Relaxed structures: In0.25Ga0.75N/In0.3125Al0.375Ga0.3125N on Mg0.3125Zn0.6875O(0001)

Each layer is strained to the substrate's lattice, and an alloy is one quasirandom cell.

Bulk In0.3125Al0.375Ga0.3125N, strained in its (0001) plane (6 Al, 5 Ga, 5 In and 16 N atoms), relaxed in r2SCAN+rVV10:
32
Lattice="6.46 0 0 -3.23 5.5945 0 0 0 10.628" pbc="T T T"
N 1.713 0.962 0.509
N 0.122 3.799 0.49
N 4.759 0.84 0.571
N 3.132 3.681 0.794
Ga 3.239 1.833 1.303
In -0.005 1.873 1.278
In -1.569 4.648 1.373
Ga 1.589 4.656 1.372
N 3.324 1.954 3.3
N -0.098 1.987 3.407
N 1.591 4.617 3.381
N -1.601 4.517 3.493
Ga 4.851 0.933 3.984
In 1.61 0.952 4.048
Al 3.228 3.737 3.995
Al -0.005 3.732 4.079
N 4.943 0.845 5.926
N 3.223 3.872 5.922
N 0.001 3.764 6.004
N 1.514 0.855 6.145
Al -1.622 4.658 6.629
Al 1.616 4.677 6.578
Ga -0.026 1.86 6.691
In 3.264 1.879 6.667
N -1.541 4.735 8.532
N 1.534 4.771 8.471
N -0.02 1.816 8.688
N 3.243 1.731 8.768
Al 1.631 0.911 9.243
Ga 0.018 3.762 9.184
Al 4.823 0.894 9.284
In 3.199 3.762 9.312

A superlattice of the two layers (8 Al, 26 Ga, 14 In and 48 N atoms), relaxed in r2SCAN:
96
Lattice="6.46 0 0 -3.23 5.5945 0 0 0 32.0283" pbc="T T T"
N 4.725 0.875 0.611
N 3.219 3.699 0.606
N 0.007 3.842 0.606
N 1.716 0.883 0.806
In -0.034 1.87 1.346
Ga -1.624 4.642 1.31
Ga 1.623 4.661 1.293
Ga 3.24 1.861 1.387
N -1.692 4.693 3.257
N 1.71 4.706 3.26
N 0.012 1.766 3.441
N 3.242 1.852 3.372
Ga 1.608 0.891 4.007
Ga 4.868 0.913 4.005
Ga 3.249 3.741 3.954
In 0.002 3.75 4.073
N 4.943 0.96 5.937
N 3.337 3.78 5.89
N 1.527 0.851 5.992
N -0.088 3.664 6.191
Ga -0.002 1.821 6.725
In 3.231 1.859 6.706
Ga -1.64 4.651 6.733
In 1.658 4.652 6.783
N -0.01 1.837 8.737
N -1.643 4.647 8.719
N 3.223 1.863 8.84
N 1.62 4.644 8.9
Ga 1.612 0.906 9.394
Ga 4.83 0.926 9.429
Ga -0.029 3.719 9.393
Ga 3.241 3.715 9.462
N 1.701 0.871 11.334
N 4.746 0.888 11.351
N 3.233 3.714 11.41
N -0.022 3.823 11.354
Ga 3.224 1.846 12.037
Ga -1.632 4.669 12.034
Ga 1.613 4.669 11.988
In -0.003 1.842 12.08
N 1.714 4.729 13.933
N 3.23 1.864 14.02
N -1.722 4.724 13.988
N -0.01 1.754 14.194
Ga 1.64 0.928 14.717
Ga 4.815 0.903 14.721
Ga 3.205 3.735 14.661
In 0.014 3.781 14.71
N 3.124 3.687 16.64
N 4.74 0.858 16.69
N 1.735 0.976 16.654
N 0.106 3.808 16.788
In -0.009 1.85 17.408
Ga 3.245 1.887 17.378
In -1.647 4.648 17.465
Ga 1.63 4.662 17.456
N 3.342 2.003 19.374
N -0.082 1.996 19.525
N 1.632 4.638 19.467
N -1.601 4.538 19.584
In 1.64 0.975 20.131
Ga 4.862 0.955 20.077
Al 0.009 3.753 20.149
Al 3.243 3.767 20.117
N 4.941 0.861 22.014
N 3.228 3.889 22.027
N 0.006 3.786 22.077
N 1.52 0.872 22.226
Al -1.612 4.677 22.714
Al 1.615 4.694 22.667
Ga -0.022 1.878 22.767
In 3.266 1.893 22.761
N -1.535 4.748 24.613
N 1.528 4.783 24.554
N -0.02 1.828 24.761
N 3.242 1.741 24.856
Al 1.627 0.922 25.322
Ga 0.017 3.768 25.275
Al 4.827 0.905 25.362
In 3.2 3.778 25.379
N 1.699 0.967 27.21
N 0.118 3.795 27.21
N 4.766 0.844 27.27
N 3.127 3.686 27.479
Ga 3.237 1.836 27.976
In -0.01 1.871 28.015
In -1.582 4.652 28.071
Ga 1.593 4.661 28.073
N 3.328 1.949 29.947
N 1.601 4.611 30.077
N -0.097 1.964 30.16
N -1.615 4.508 30.187
In 1.655 0.942 30.746
Ga 4.809 0.924 30.692
Al 3.227 3.7 30.691
Al -0.003 3.745 30.753

A superlattice of the two layers (10 Al, 24 Ga, 14 In and 48 N atoms), relaxed in r2SCAN:
96
Lattice="6.46 0 0 -3.23 5.5945 0 0 0 32.0283" pbc="T T T"
N -1.711 4.679 0.532
N 1.701 4.695 0.535
N -0.013 1.754 0.604
N 3.214 1.839 0.875
Ga 1.555 0.872 1.323
Ga 4.88 0.896 1.319
In -0.012 3.722 1.334
Ga 3.235 3.758 1.303
N 4.964 0.961 3.248
N 3.33 3.801 3.229
N 1.503 0.854 3.308
N -0.093 3.664 3.469
In 3.231 1.858 3.982
Ga -0.005 1.831 4.061
Ga -1.639 4.655 4.052
In 1.641 4.657 4.102
N -1.633 4.654 6.037
N -0.005 1.849 6.066
N 3.233 1.871 6.135
N 1.627 4.654 6.219
Ga 1.627 0.917 6.703
Ga -0.02 3.732 6.715
Ga 4.83 0.935 6.756
Ga 3.246 3.718 6.779
N 1.717 0.881 8.641
N 4.749 0.896 8.687
N 3.239 3.72 8.74
N -0.01 3.838 8.671
Ga -1.617 4.684 9.344
Ga 1.616 4.676 9.333
In 0.016 1.857 9.377
Ga 3.224 1.851 9.384
N -1.698 4.743 11.288
N 1.704 4.729 11.292
N 3.219 1.864 11.384
N 0.016 1.777 11.478
Ga 4.853 0.933 12.025
Ga 3.242 3.761 11.967
Ga 1.608 0.918 12.081
In -0.006 3.775 12.076
N 3.326 3.806 13.911
N 4.927 0.978 13.961
N 1.53 0.878 14.076
N -0.083 3.705 14.183
Ga -0.027 1.87 14.728
In 3.245 1.9 14.772
Ga -1.64 4.648 14.767
In 1.651 4.675 14.832
N -0.113 1.972 16.7
N -1.642 4.518 16.75
N 3.314 1.984 16.922
N 1.605 4.621 16.974
In 1.563 0.927 17.441
Al -0.045 3.723 17.446
Ga 4.871 0.956 17.467
Al 3.244 3.768 17.508
N 4.963 0.871 19.389
N -0.02 3.771 19.397
N 3.248 3.903 19.402
N 1.509 0.863 19.548
Al 1.612 4.69 19.994
Ga -0.015 1.878 20.134
In 3.256 1.888 20.081
Al -1.61 4.679 20.083
N 1.528 4.776 21.89
N -1.529 4.752 21.974
N -0.01 1.827 22.121
N 3.245 1.741 22.187
Ga 0.024 3.77 22.624
Al 1.64 0.925 22.682
Al 4.826 0.902 22.702
In 3.2 3.773 22.728
N 4.769 0.844 24.617
N 1.716 0.968 24.571
N 0.128 3.798 24.553
N 3.137 3.685 24.838
Ga 3.249 1.837 25.349
In -0.003 1.874 25.348
In -1.566 4.65 25.426
Ga 1.596 4.661 25.425
N 3.339 1.949 27.34
N 1.598 4.612 27.431
N -0.09 1.976 27.482
N -1.592 4.508 27.543
Al 3.234 3.726 28.041
In 1.635 0.945 28.094
Ga 4.85 0.923 28.051
Al 0.004 3.73 28.139
N 4.924 0.831 29.999
N 3.22 3.846 29.954
N 0.007 3.765 30.07
N 1.537 0.839 30.182
Al 1.642 4.657 30.65
Ga -0.014 1.84 30.693
Al -1.646 4.643 30.667
In 3.254 1.877 30.775
